Relaxed structures from a DFT study of interstitial Cu in SiO2 (P3221)

They can include metastable forms and reference structures, such as a clean host or a free molecule. Learned potentials proposed many of the starting structures, and made any amorphous part.

A periodic cell (CuO96Si48, charge -1), relaxed in DD-r2SCAN (41.7% exact exchange):
145
Lattice="-12.2604 4.2471 0 -2.4521 -12.7414 0 7.3562 4.2471 10.7833" pbc="T T T"
Si -13.365 -6.265 0.021
Si -3.581 -6.258 0.009
Si -6.07 -1.963 0.002
Si -8.54 2.199 0.035
Si -1.144 -2.051 0.061
O -7.132 -6.168 0.448
O -9.526 -1.763 0.634
O -7.074 2.413 0.629
O -4.553 -10.275 0.664
O -11.944 -5.993 0.68
O -4.658 -1.672 0.689
O -2.193 -5.989 0.761
O -11.986 2.358 0.766
O -4.657 -6.759 1.075
O -11.989 -2.472 1.111
O -7.089 -2.503 1.107
O -4.596 1.898 1.126
O -2.117 -11.026 1.153
O -2.224 -2.468 1.16
O -9.513 1.804 1.227
O -9.485 -6.544 1.343
Si -6.141 -6.513 1.635
Si -3.553 -10.776 1.805
Si -8.517 -2.238 1.787
Si -3.656 -2.213 1.81
Si -6.038 2.033 1.795
Si -1.122 -6.482 1.854
Si -10.958 -6.379 1.893
Si -10.944 1.973 1.915
O -6.574 -7.859 2.39
O -4.194 -3.578 2.432
O -1.654 0.609 2.446
O -1.631 -7.86 2.489
O -11.486 -7.759 2.531
O -9.06 -3.558 2.479
O -6.481 0.672 2.501
O -11.353 0.615 2.636
O -6.084 -5.335 2.737
O -3.456 -9.664 2.944
O -8.366 -1.062 2.859
O -6.003 3.174 2.915
O -0.959 -5.389 3.01
O -10.998 -5.233 3.006
O -3.548 -1.104 2.955
O 1.392 -1.083 2.977
Si -7.493 -8.454 3.545
Si -5.173 -4.27 3.494
Si -2.563 -8.517 3.608
Si -10.026 -4.113 3.643
Si -7.448 0.001 3.6
Si -2.599 0.007 3.592
Si -9.939 4.282 3.642
Si -0.051 -4.294 3.75
O -3.537 -7.415 4.226
O -8.383 -7.316 4.212
O -6.072 -3.157 4.204
O -3.498 1.162 4.227
O -1.034 -3.137 4.29
O -10.888 -2.963 4.277
O -8.377 1.121 4.267
O 1.375 1.113 4.341
O -4.286 -4.969 4.629
O -9.088 -4.852 4.725
O -6.553 -0.676 4.743
O -1.696 -0.643 4.732
O -8.993 3.608 4.745
O -4.107 3.639 4.68
O -1.682 -9.146 4.78
O 0.796 -4.855 4.972
Si -3.72 -6.28 5.331
Si -8.525 -6.195 5.34
Si -6.041 -2.058 5.373
Si -1.135 -1.984 5.392
Si -8.5 2.239 5.404
Si -3.587 2.292 5.357
Si 1.294 2.253 5.459
Si 1.35 -6.246 5.668
O -9.233 -2.076 5.764
O -4.541 -1.874 5.917
O -7.107 -5.93 6.034
O 0.309 -1.657 5.988
O -2.151 2.508 6.025
O -2.342 -5.947 6.053
O -7.072 2.464 6.079
O 2.728 2.473 6.117
O -0.004 -7.071 6.225
O -4.72 -6.794 6.469
O 2.717 -2.466 6.532
O -4.595 1.828 6.506
O -7.054 5.993 6.474
O -6.908 -2.512 6.631
O -2.113 -2.455 6.572
O 0.274 1.791 6.603
Si -1.264 -6.599 7.04
Si -8.43 -2.263 7.132
Si -3.589 -2.246 7.147
Si -6.116 -6.471 7.161
Si 1.29 -2.106 7.166
Si -6.023 2.008 7.193
Si -1.193 1.982 7.201
Si 3.813 2.009 7.192
O 1.516 -5.656 7.321
O -1.885 -7.838 7.833
O -4.055 -3.619 7.848
O -1.723 0.606 7.801
O -4.205 4.932 7.837
O -8.906 -3.578 7.925
O -6.445 0.629 7.863
O 3.375 0.654 7.898
O 0.646 -3.317 7.952
O -0.912 -5.419 8.135
O 3.94 -5.327 8.227
O 1.421 -0.947 8.24
O -5.944 -5.362 8.304
Si 0.627 -4.857 8.322
O -3.606 -1.095 8.253
O -5.97 3.115 8.343
O 3.965 3.124 8.321
O -1.163 3.06 8.386
Si 2.434 -8.52 9.018
Si -5.013 -4.256 8.969
Si -7.415 -0.007 8.965
Si -2.628 -0.037 8.967
Si 2.384 0.056 8.996
Si -5.057 4.242 9
Si -0.257 4.215 9.008
Cu -1.745 -3.916 9.364
O 3.952 -3.106 9.634
O -3.53 1.115 9.622
O 1.478 1.197 9.638
O -5.902 -3.144 9.671
O -5.991 5.316 9.714
O -1.195 5.297 9.713
O 1.446 -7.52 9.767
O 1.001 -5.013 9.877
O -4.069 -4.938 10.081
O -6.553 -0.678 10.135
O -1.724 -0.706 10.083
O 3.257 -0.65 10.132
O -4.087 3.606 10.097
O 0.738 3.629 10.116
O 5.823 3.57 10.142
Si -1.314 -2.187 10.694
Si 1.382 -6.283 10.769
Si -3.601 2.233 10.762

A periodic cell (CuO96Si48, charge +2, net moment 1 μB), relaxed in r2SCAN:
145
Lattice="-12.2978 4.2601 0 -2.4596 -12.7802 0 7.3787 4.2601 10.8319" pbc="T T T"
Si -6.097 -10.517 0.003
Si -6.055 -2.008 0.012
Si -8.502 2.246 0.015
Si -8.482 -6.324 0.063
Si -3.62 -6.225 0.06
O -4.623 -10.222 0.595
O -11.954 -5.991 0.573
O -2.119 -6.001 0.593
O -9.513 -1.832 0.577
O -4.588 -1.781 0.639
O -11.966 2.506 0.584
O -7.04 2.479 0.644
O -7.038 -6.118 0.722
O -2.177 -10.875 1.056
O -11.989 -2.544 1.114
O -9.535 -6.813 1.176
O -7.053 -2.524 1.177
O -2.119 -2.498 1.176
O -9.512 1.782 1.185
O -4.584 1.753 1.207
O -4.562 -6.708 1.272
Si -3.63 -10.722 1.762
Si -11 -6.529 1.786
Si -1.141 -6.526 1.774
Si -8.523 -2.287 1.788
Si -3.583 -2.261 1.807
Si -10.996 2.001 1.776
Si -6.052 1.997 1.827
Si -6.03 -6.522 1.92
O -11.597 -7.901 2.377
O -1.69 -7.917 2.372
O -9.063 -3.656 2.443
O -11.505 0.598 2.389
O -1.675 0.659 2.386
O -4.101 -3.641 2.464
O -6.578 0.623 2.491
O -6.497 -7.905 2.604
O -10.941 -5.414 2.946
O -1.068 -5.423 2.944
O -8.472 -1.148 2.937
O 1.297 -1.139 2.945
O -3.551 -9.651 2.963
O -6.007 -5.347 3.035
O -3.519 -1.136 2.97
O -5.996 3.137 2.97
Si -2.604 -8.497 3.575
Si -10.015 -4.264 3.601
Si -0.137 -4.263 3.565
Si -7.568 0.007 3.602
Si -2.58 0.027 3.566
Si -10.067 4.283 3.559
Si -7.539 -8.524 3.674
Si -5.015 -4.235 3.651
O -3.537 -7.341 4.198
O -10.967 -3.115 4.215
O -1.071 -3.095 4.176
O -8.534 1.145 4.216
O 1.319 1.19 4.188
O -8.491 -7.371 4.271
O -5.861 -3.04 4.349
O -3.541 1.129 4.265
O -1.663 -9.088 4.748
O -1.619 -0.572 4.725
O -9.143 3.666 4.733
O -9.091 -4.865 4.783
O -4.088 -4.852 4.817
O 0.771 -4.864 4.757
O -6.666 -0.584 4.829
O -4.249 3.587 4.904
Si -1.114 -1.974 5.326
Si -3.593 -6.271 5.405
Si 1.276 -6.261 5.385
Si -8.553 -6.242 5.428
Si -8.62 2.284 5.351
Si 1.309 2.295 5.369
Si -6.128 -1.949 5.479
Si -3.648 2.206 5.453
O -7.08 -5.998 6.045
O -9.544 -1.769 6.005
O 0.304 -1.772 6.047
O 2.773 2.485 6.014
O -7.131 2.56 5.951
O -2.141 -6.052 6.056
O -2.234 2.439 6.164
O -4.749 -1.565 6.351
O -4.618 -6.801 6.537
O -2.186 -2.478 6.455
O 0.304 1.795 6.534
O 0.317 -6.757 6.585
O -7.113 -2.489 6.631
O 2.769 -2.484 6.588
O -4.708 1.629 6.609
O -7.073 6.032 6.61
Si -6.171 2.13 7.131
Si -6.069 -6.541 7.18
Si -1.145 -6.538 7.228
Si -8.612 -2.288 7.203
Si -3.561 -2.331 7.207
Si 1.296 -2.266 7.224
Si -1.114 2.003 7.242
Si 3.743 1.994 7.211
O 3.223 0.599 7.84
O -6.696 0.683 7.822
O -4.153 4.86 7.82
O -1.657 -7.92 7.881
O 3.181 -7.916 7.857
O -4.08 -3.682 7.853
O 0.789 -3.657 7.859
O -1.551 0.576 7.902
Cu -5.063 -0.218 8.132
O -6.065 3.162 8.335
O -5.968 -5.44 8.363
O -1.108 -5.396 8.375
O 3.734 -5.397 8.366
O -3.446 -1.156 8.417
O 1.346 -1.151 8.39
O -1.062 3.094 8.421
O 3.773 3.102 8.39
Si 2.252 -8.538 9.032
Si -5.031 -4.323 9.02
Si -0.162 -4.266 9.019
Si 4.632 -4.266 9.021
Si 2.292 -0.001 9.015
Si -5.08 4.278 8.999
Si -2.42 -0.003 9.103
Si -0.127 4.254 9.054
O -5.958 -3.143 9.622
O -1.084 -3.089 9.645
O -3.545 1.053 9.621
O 1.336 -7.379 9.675
O 1.364 1.145 9.664
O -6.007 5.398 9.666
O -1.084 5.389 9.682
O 3.794 -3.164 9.775
O -6.401 -0.639 9.878
O -4.141 3.57 10.106
O -4.09 -4.886 10.19
O 0.74 -4.875 10.208
O 3.229 -0.633 10.176
O 0.797 3.646 10.229
O 5.679 3.639 10.178
O -1.585 -0.629 10.291
Si -6.019 -2.011 10.762
Si -3.607 2.227 10.8
Si 6.23 2.269 10.821

A periodic cell (CuO96Si48, charge +1), relaxed in r2SCAN:
145
Lattice="-12.2978 4.2601 0 -2.4596 -12.7802 0 7.3787 4.2601 10.8319" pbc="T T T"
Si -10.977 -1.969 0.039
Si -6.07 -1.992 0.002
Si -1.158 -1.982 0.008
Si -8.576 2.234 0.054
O -4.579 -10.27 0.605
O -2.157 -6.073 0.576
O -12 -5.993 0.598
O -7.081 -6.033 0.646
O -4.604 -1.756 0.628
O -9.531 -1.717 0.714
O -11.998 2.522 0.665
O -7.104 2.482 0.663
O -9.551 -6.829 1.084
O -4.59 1.839 1.137
O -2.141 -11.02 1.174
O -4.615 -6.77 1.153
O -11.992 -2.477 1.195
O -7.056 -2.493 1.186
O -2.146 -2.488 1.184
O -9.556 1.715 1.24
Si -10.998 -6.548 1.736
Si -3.612 -10.787 1.794
Si -1.19 -6.564 1.767
Si -6.072 -6.531 1.804
Si -3.617 -2.258 1.805
Si -8.503 -2.242 1.839
Si -11.028 1.999 1.836
Si -6.04 2.041 1.789
O -11.575 -7.914 2.374
O -1.69 -7.946 2.42
O -4.13 -3.651 2.433
O -6.484 0.627 2.442
O -1.694 0.607 2.421
O -6.583 -7.914 2.455
O -9.037 -3.605 2.501
O 0.695 -3.643 2.485
O -10.873 -5.455 2.919
O -1.21 -5.433 2.94
O -3.567 -9.686 2.977
O -6.008 -5.407 2.963
O 1.373 -1.181 3.035
O -8.383 -1.1 3.008
O -3.568 -1.144 2.977
O -6.011 3.129 2.981
Si -7.519 -8.515 3.625
Si -2.625 -8.539 3.603
Si -9.986 -4.306 3.601
Si -5.067 -4.265 3.598
Si -0.308 -4.289 3.583
Si -7.363 0 3.612
Si -2.618 0.001 3.601
Si -9.989 4.276 3.592
O -3.546 -7.376 4.233
O -11.002 -3.209 4.228
O -5.994 -3.106 4.233
O -8.463 -7.371 4.256
O -1.178 -3.168 4.315
O -3.543 1.146 4.258
O 1.379 1.135 4.273
O -8.333 1.167 4.301
Cu -9.997 0.273 4.514
O 0.695 -4.981 4.728
O -8.968 3.695 4.716
O -1.683 -9.14 4.772
O -9.071 -4.883 4.796
O -4.145 -4.877 4.774
O -6.479 -0.598 4.803
O -1.674 -0.628 4.757
O -4.138 3.642 4.796
Si 1.22 -6.404 5.418
Si -8.532 -6.266 5.432
Si -3.625 -6.266 5.405
Si -6.037 -2.026 5.43
Si -1.17 -1.992 5.438
Si -3.592 2.262 5.427
Si 1.306 2.267 5.429
Si -8.431 2.381 5.447
O -2.165 -6.011 6.049
O -9.615 -1.81 6.022
O 0.335 -1.781 5.994
O -7.072 -6.022 6.067
O -4.599 -1.832 6.112
O -2.128 2.504 6.053
O 2.773 2.517 6.052
O -6.99 2.59 6.09
O -7.119 -2.499 6.529
O 2.805 -2.426 6.545
O 0.238 -6.851 6.589
O -4.614 -6.777 6.575
O -4.573 1.75 6.61
O 0.319 1.769 6.608
O -7.073 6.011 6.597
O -2.118 -2.453 6.657
Si -6.067 -6.529 7.226
Si -1.209 -6.529 7.241
Si -8.566 -2.278 7.191
Si 1.321 -2.232 7.194
Si -1.151 1.993 7.235
Si 3.762 2.003 7.224
Si -3.59 -2.27 7.294
Si -6.02 2.008 7.263
O 3.224 -7.917 7.843
O 0.83 -3.648 7.789
O -6.618 0.626 7.835
O 3.226 0.613 7.846
O -1.758 -7.887 7.893
O -4.069 -3.664 7.947
O -1.685 0.603 7.857
O -4.128 4.871 7.877
O 3.791 -5.386 8.316
O -5.994 -5.405 8.384
O -1.06 -5.388 8.367
O -3.569 -1.124 8.433
O 1.355 -1.13 8.364
O -1.116 3.089 8.424
O 3.82 3.109 8.401
O -5.962 3.092 8.453
Si 2.298 -8.52 9.027
Si -0.109 -4.237 8.977
Si -7.565 0.001 8.991
Si -2.609 0.018 9.049
Si 2.294 0.011 9.021
Si -5.072 -4.273 9.061
Si -5.046 4.272 9.063
Si -0.203 4.251 9.066
O 1.371 -7.356 9.647
O -1.035 -3.074 9.593
O 3.78 -3.118 9.616
O -6.027 -3.116 9.653
O -3.515 1.185 9.699
O 1.359 1.153 9.665
O -5.997 5.418 9.681
O -1.151 5.379 9.72
O 0.834 -4.835 10.142
O -6.648 -0.625 10.163
O -1.669 -0.6 10.21
O 3.225 -0.619 10.18
O -4.111 3.687 10.246
O 0.764 3.653 10.215
O 5.698 3.66 10.196
O -4.201 -4.902 10.269
Si 1.338 -6.22 10.796
Si -6.091 -1.993 10.814
Si -1.144 -2.005 10.801
Si 3.741 -2.015 10.799

A periodic cell (CuO96Si48, charge -1), relaxed in r2SCAN:
145
Lattice="-12.2978 4.2601 0 -2.4596 -12.7802 0 7.3787 4.2601 10.8319" pbc="T T T"
Si -13.398 -6.265 0.024
Si -3.592 -6.269 0.002
Si -6.074 -1.943 0.001
Si -8.566 2.22 0.042
Si -1.137 -2.048 0.06
O -7.131 -6.199 0.421
O -4.535 -10.306 0.644
O -9.527 -1.76 0.616
O -7.073 2.434 0.61
O -11.949 -6.003 0.659
O -2.175 -5.999 0.73
O -4.635 -1.656 0.67
O -11.984 2.375 0.734
O -4.646 -6.797 1.1
O -11.999 -2.491 1.144
O -7.077 -2.515 1.128
O -2.092 -11.069 1.185
O -2.195 -2.485 1.195
O -4.584 1.9 1.157
O -9.507 1.782 1.267
O -9.487 -6.592 1.363
Si -6.155 -6.551 1.639
Si -3.554 -10.825 1.815
Si -8.531 -2.255 1.793
Si -3.656 -2.228 1.819
Si -6.053 2.033 1.804
Si -1.127 -6.514 1.857
Si -10.982 -6.415 1.9
Si -10.97 1.962 1.92
O -6.594 -7.918 2.385
O -4.208 -3.616 2.414
O -1.659 0.577 2.436
O -1.651 -7.913 2.473
O -11.528 -7.813 2.52
O -9.081 -3.602 2.462
O -6.505 0.647 2.492
O -11.404 0.581 2.616
O -6.127 -5.37 2.761
O -8.412 -1.085 2.897
O -3.494 -9.717 2.983
O -1.005 -5.424 3.042
O -11.039 -5.269 3.035
O -3.581 -1.126 2.995
O 1.373 -1.111 3.011
O -6.046 3.166 2.954
Si -5.201 -4.284 3.502
Si -7.529 -8.481 3.566
Si -2.588 -8.546 3.624
Si -7.48 0 3.62
Si -2.619 0.009 3.609
Si -10.058 -4.125 3.655
Si -9.985 4.29 3.658
Si -0.076 -4.309 3.76
O -3.577 -7.426 4.225
O -8.434 -7.321 4.209
O -6.115 -3.148 4.193
O -3.528 1.19 4.221
O -1.065 -3.126 4.28
O -10.925 -2.946 4.269
O -8.425 1.136 4.274
O 1.349 1.128 4.337
O -4.306 -4.957 4.668
O -4.128 3.68 4.733
O -1.69 -9.147 4.818
O -9.111 -4.838 4.769
O -6.569 -0.652 4.787
O -1.71 -0.612 4.782
O -9.026 3.646 4.79
O 0.779 -4.846 5.007
Si -3.726 -6.288 5.355
Si -8.539 -6.203 5.365
Si -6.055 -2.061 5.393
Si -1.136 -1.98 5.413
Si -8.521 2.256 5.433
Si -3.59 2.31 5.385
Si 1.303 2.268 5.481
Si 1.357 -6.251 5.692
O -9.247 -2.064 5.78
O -4.534 -1.889 5.923
O -7.091 -5.942 6.033
O 0.334 -1.648 5.982
O -2.131 2.529 6.037
O -2.318 -5.95 6.051
O -7.065 2.483 6.084
O 2.767 2.481 6.113
O 0.018 -7.119 6.267
O -4.698 -6.816 6.532
O -7.038 6.009 6.532
O -2.095 -2.476 6.62
O 2.749 -2.475 6.592
O -4.579 1.816 6.561
O -6.912 -2.541 6.669
O 0.302 1.793 6.658
Si -1.263 -6.629 7.069
Si -6.126 -6.498 7.198
Si -8.45 -2.286 7.168
Si -3.595 -2.273 7.181
Si 1.294 -2.102 7.195
Si -6.033 2.001 7.226
Si -1.189 1.982 7.238
Si 3.834 2.002 7.222
O 1.529 -5.652 7.362
O -1.902 -7.888 7.843
O -1.73 0.584 7.817
O -4.068 -3.667 7.871
O -8.946 -3.632 7.929
O -6.47 0.599 7.876
O 3.394 0.619 7.907
O -4.218 4.919 7.851
O 0.616 -3.31 7.984
O -0.933 -5.441 8.195
O 3.952 -5.387 8.309
O -3.644 -1.113 8.301
O 1.386 -0.934 8.287
O -5.995 -5.391 8.369
Si 0.622 -4.859 8.374
O -6.006 3.103 8.404
O 3.943 3.109 8.387
O -1.186 3.054 8.452
Si -5.049 -4.264 9.018
Si -7.445 -0.009 9.012
Si -2.647 -0.044 9.004
Si 2.38 0.068 9.031
Si -5.081 4.253 9.041
Si 2.423 -8.553 9.057
Si -0.272 4.236 9.053
Cu -1.709 -3.902 9.405
O 3.934 -3.097 9.643
O 1.474 1.244 9.648
O -5.95 -3.115 9.681
O -3.56 1.126 9.652
O -6.032 5.349 9.735
O -1.224 5.345 9.73
O 1.421 -7.529 9.788
O 1.013 -4.993 9.943
O -1.729 -0.704 10.137
O -4.121 -4.919 10.179
O -6.572 -0.631 10.223
O 3.247 -0.625 10.2
O -4.103 3.639 10.165
O 5.833 3.608 10.21
O 0.736 3.684 10.19
Si -1.315 -2.205 10.736
Si 1.396 -6.294 10.818
Si -3.605 2.245 10.814
